Relaxed structures: Pm-3m LaMg(100) on P-31m BaSb2O6(10-11)

10 cells of LaMg(100) on 4 of BaSb2O6(10-11), with [010] along [2-1-1-3]; the film is strained by +1.8% and −2.0% in the plane and +0.1% along its normal. The learned potential PET-MAD placed the film on the substrate, for up to three pairs of terminations. DFT then relaxed up to 6 Å on each side of the interface, with the rest of the substrate held and the rest of the film rigid, and the same atoms of each slab alone.

The interface (24 Ba, 30 La, 30 Mg, 144 O and 48 Sb atoms), relaxed in r2SCAN+rVV10:
276
Lattice="2.6567 7.3711 0 -18.5969 7.3711 0 0 0 46.08" pbc="T T F"
O 0.386 1.651 7.022
O -12.898 9.022 7.022
O -7.584 9.022 7.022
O -2.271 9.022 7.022
O -9.038 4.401 7.059
O -3.724 4.401 7.059
O -17.008 11.772 7.059
O -11.695 11.772 7.059
Sb -5.271 3.341 7.734
Sb 0.043 3.341 7.734
Sb -13.241 10.712 7.734
Sb -7.927 10.712 7.734
O -11.619 5.062 7.766
O -6.306 5.062 7.766
O -0.993 5.062 7.766
O -14.276 12.433 7.766
Ba -16.062 7.717 8.054
Ba -10.749 7.717 8.054
Ba -5.435 7.717 8.054
Ba -0.122 7.717 8.054
O -1.682 2.744 8.569
O -14.966 10.115 8.569
O -9.652 10.115 8.569
O -4.339 10.115 8.569
Sb -7.975 4.484 8.72
Sb -2.661 4.484 8.72
Sb -15.945 11.855 8.72
Sb -10.631 11.855 8.72
O -13.892 6.346 9.174
O -8.579 6.346 9.174
O -3.265 6.346 9.174
O 2.048 6.346 9.174
O -4.256 3.458 9.405
O 1.058 3.458 9.405
O -12.226 10.829 9.405
O -6.913 10.829 9.405
O -7.32 4.647 10.607
O -2.006 4.647 10.607
O -16.946 7.466 10.569
O -11.632 7.466 10.569
O -6.319 7.466 10.569
O -1.005 7.466 10.569
O -15.29 12.018 10.607
O -9.976 12.018 10.607
Sb -13.285 6.458 11.09
Sb -7.971 6.458 11.09
Sb -2.658 6.458 11.09
Sb -15.941 13.829 11.09
O -1.015 0.771 11.425
O -14.299 8.143 11.425
O -8.985 8.143 11.425
O -3.672 8.143 11.425
Ba -5.356 3.263 11.771
Ba -0.042 3.263 11.771
Ba -13.326 10.634 11.771
Ba -8.012 10.634 11.771
O -9.606 5.729 11.992
O -4.292 5.729 11.992
O 1.021 5.729 11.992
O -12.262 13.1 11.992
Sb -15.94 7.416 12.307
Sb -10.627 7.416 12.307
Sb -5.313 7.416 12.307
Sb 0 7.416 12.307
O -3.271 1.878 12.806
O -12.262 6.394 12.823
O -6.949 6.394 12.823
O -1.636 6.394 12.823
O -16.555 9.249 12.806
O -11.242 9.249 12.806
O -5.928 9.249 12.806
O -14.919 13.765 12.823
O -6.334 2.982 14.187
O -1.021 2.982 14.187
O -15.326 7.498 14.205
O -10.012 7.498 14.205
O -4.699 7.498 14.205
O 0.615 7.498 14.205
O -14.305 10.353 14.187
O -8.991 10.353 14.187
Sb -2.657 1.96 14.704
Sb -15.94 9.331 14.704
Sb -10.627 9.331 14.704
Sb -5.313 9.331 14.704
O -8.991 3.647 15.019
O -3.678 3.647 15.019
O -16.961 11.018 15.019
O -11.648 11.018 15.019
Ba -13.284 6.124 15.303
Ba -7.97 6.124 15.303
Ba -2.657 6.124 15.303
Ba -15.94 13.495 15.303
O -17.576 8.602 15.586
O -12.263 8.602 15.586
O -6.949 8.602 15.586
O -1.636 8.602 15.586
Sb -5.313 2.917 15.902
Sb 0 2.918 15.902
Sb -13.284 10.289 15.902
Sb -7.97 10.289 15.902
O -1.636 1.896 16.418
O -11.242 4.75 16.401
O -5.928 4.75 16.401
O -0.615 4.75 16.401
O -14.919 9.267 16.418
O -9.606 9.267 16.418
O -4.292 9.267 16.418
O -13.898 12.122 16.401
O -4.699 3 17.8
O 0.615 3 17.8
O -14.305 5.854 17.782
O -8.991 5.854 17.782
O -3.678 5.854 17.782
O 1.636 5.855 17.782
O -12.669 10.371 17.8
O -7.355 10.371 17.8
Sb -10.627 4.833 18.298
Sb -5.313 4.833 18.298
Sb 0 4.833 18.298
Sb -13.284 12.204 18.298
O -11.648 6.519 18.614
O -6.334 6.519 18.614
O -1.021 6.519 18.614
O -14.305 13.89 18.614
Ba -2.657 1.626 18.898
Ba -15.94 8.997 18.898
Ba -10.627 8.997 18.898
Ba -5.313 8.997 18.898
O -6.949 4.104 19.181
O -1.636 4.104 19.181
O -14.919 11.475 19.181
O -9.606 11.475 19.181
Sb -13.284 5.79 19.497
Sb -7.97 5.79 19.497
Sb -2.657 5.79 19.497
Sb -15.94 13.161 19.497
O -0.615 0.252 19.995
O -9.606 4.768 20.013
O -4.292 4.768 20.013
O 1.021 4.768 20.013
O -13.898 7.623 19.995
O -8.585 7.623 19.995
O -3.271 7.623 19.995
O -12.262 12.139 20.013
O -12.669 5.872 21.395
O -7.355 5.872 21.395
O -2.042 5.872 21.395
O -16.961 8.727 21.377
O -11.648 8.727 21.377
O -6.334 8.727 21.377
O -1.021 8.727 21.377
O -15.325 13.243 21.395
Sb 0 0.334 21.893
Sb -13.284 7.705 21.893
Sb -7.97 7.705 21.893
Sb -2.657 7.705 21.893
O -1.052 2.033 22.241
O -14.301 9.408 22.164
O -9.024 9.398 22.195
O -3.676 9.39 22.205
Ba -13.341 11.865 22.482
Ba -5.412 4.468 22.562
Ba -10.753 4.562 22.723
Ba -0.233 4.606 22.736
O -9.554 6.974 22.811
O -14.867 7.029 22.915
O -4.234 6.999 22.913
O 1.084 6.992 22.85
Sb -10.629 8.652 23.114
Sb -5.307 8.718 23.118
Sb -15.926 8.753 23.077
Sb -2.667 1.299 23.153
O -16.763 10.501 23.402
O -12.182 7.479 23.54
O -17.461 7.595 23.545
O -6.857 7.554 23.544
O -6.036 10.485 23.539
O -1.561 7.481 23.553
O -3.604 2.881 23.907
O -11.59 10.23 23.86
O -9.749 8.708 24.895
O -9.593 11.748 24.866
O -1.878 1.32 24.994
O -1.636 4.391 25.004
O -4.73 8.875 25.047
O -15.277 9.072 24.976
O -14.839 11.854 24.964
O -6.732 4.276 25.31
O 0.993 5.046 25.309
Sb -16.495 10.817 25.324
O -9.519 4.898 25.425
Ba -13.559 6.727 25.534
Sb -5.774 10.638 25.528
Ba -2.948 6.804 25.593
Ba -15.899 14.427 25.635
Ba -7.911 6.964 25.668
Sb -10.567 10.341 25.666
Sb -2.652 2.988 25.78
O 0.791 2.223 26.027
O -7.213 9.504 26.16
O -12.035 9.017 26.371
La -13.726 10.549 26.544
O -11.776 11.757 26.534
O -4.101 1.77 26.655
O -3.634 4.433 26.809
Sb -10.684 5.387 27.115
Sb 0.055 5.452 27.128
La -5.706 3.433 27.221
O -15.937 11.081 27.328
O -9.899 10.054 27.549
O -1.721 2.665 27.613
O -8.048 3.546 27.585
La 0.66 2.394 28.262
O -13.378 7.007 28.35
La -11.283 8.181 28.41
La -7.571 9.7 28.363
La -0.187 8.153 28.515
Sb -5.331 6.693 28.56
La -10.824 12.156 28.725
La -2.454 4.699 28.971
La -15.689 12.941 28.988
O -0.447 0.391 29.076
O -8.977 7.904 29.143
La -8.312 5.71 29.193
Mg -14.885 7.878 29.244
O -1.639 6.71 29.906
Mg -3.36 7.709 30.302
Mg -13.745 10.427 30.797
Mg -0.443 0.746 31.092
Mg -9.405 8.465 31.067
Mg -4.128 2.472 31.237
Mg -10.945 4.731 31.198
Mg -6.235 7.666 31.205
Mg 1.089 3.979 31.311
Mg -7.555 3.17 31.435
Sb -12.672 13.345 31.36
La -0.788 6.605 32.162
La -4.99 5.034 32.944
La -12.469 7.437 32.859
La -16.128 8.875 32.911
La -11.109 11.023 33.041
La -1.479 3.073 33.163
La -15.103 12.671 33.238
La -8.712 6.043 33.318
La -7.471 9.738 33.364
La -3.741 8.306 33.557
Mg -0.176 0.524 35.151
Mg -3.895 1.998 35.151
Mg -7.614 3.472 35.151
Mg 1.153 4.209 35.151
Mg -11.334 4.946 35.151
Mg -2.567 5.683 35.151
Mg -15.053 6.42 35.151
Mg -6.286 7.158 35.151
Mg -10.006 8.632 35.151
Mg -13.725 10.106 35.151
La -1.372 3.102 37.141
La -5.091 4.576 37.141
La -8.811 6.05 37.141
La -0.043 6.787 37.141
La -12.53 7.524 37.141
La -3.763 8.261 37.141
La -16.249 8.998 37.141
La -7.482 9.736 37.141
La -11.202 11.21 37.141
La -14.921 12.684 37.141
Mg -0.175 0.518 39.124
Mg -3.894 1.992 39.124
Mg -7.614 3.466 39.124
Mg 1.153 4.203 39.124
Mg -11.333 4.94 39.124
Mg -2.566 5.677 39.124
Mg -15.053 6.414 39.124
Mg -6.285 7.152 39.124
Mg -10.005 8.626 39.124
Mg -13.724 10.1 39.124

The strained slab of Pm-3m LaMg(100) alone (30 La and 30 Mg atoms), relaxed in r2SCAN+rVV10:
60
Lattice="2.6567 7.3711 0 -18.5969 7.3711 0 0 0 23.04" pbc="T T F"
La -8.065 6.667 6.649
La -6.737 10.359 6.65
La -10.457 11.833 6.649
La -14.193 13.311 6.65
La -0.626 3.721 6.654
La -4.365 5.206 6.652
La 0.704 7.41 6.655
La -11.792 8.145 6.653
La -3.036 8.887 6.652
La -15.515 9.624 6.653
Mg -3.162 2.625 8.499
Mg -6.876 4.097 8.514
Mg -10.591 5.572 8.503
Mg -1.83 6.309 8.498
Mg -14.321 7.039 8.502
Mg -5.552 7.785 8.512
Mg -18.029 8.518 8.514
Mg -9.263 9.252 8.5
Mg -12.987 10.738 8.498
Mg -16.705 12.204 8.513
La -0.639 3.733 10.459
La -4.352 5.205 10.46
La -8.076 6.682 10.462
La 0.692 7.421 10.458
La -11.796 8.156 10.453
La -3.024 8.888 10.461
La -15.507 9.628 10.461
La -6.748 10.367 10.461
La -10.462 11.835 10.456
La -14.184 13.31 10.463
Mg -3.156 2.625 12.418
Mg -6.876 4.099 12.418
Mg -10.595 5.574 12.418
Mg -1.828 6.311 12.418
Mg -14.314 7.048 12.418
Mg -5.547 7.785 12.418
Mg -18.034 8.522 12.418
Mg -9.267 9.259 12.418
Mg -12.986 10.733 12.418
Mg -16.706 12.208 12.418
La -0.633 3.729 14.408
La -4.352 5.203 14.408
La -8.072 6.678 14.408
La 0.695 7.415 14.408
La -11.791 8.152 14.408
La -3.024 8.889 14.408
La -15.511 9.626 14.408
La -6.744 10.363 14.408
La -10.463 11.837 14.408
La -14.182 13.311 14.408
Mg -3.155 2.619 16.391
Mg -6.875 4.093 16.391
Mg -10.594 5.568 16.391
Mg -1.827 6.305 16.391
Mg -14.314 7.042 16.391
Mg -5.547 7.779 16.391
Mg -18.033 8.516 16.391
Mg -9.266 9.253 16.391
Mg -12.985 10.727 16.391
Mg -16.705 12.202 16.391
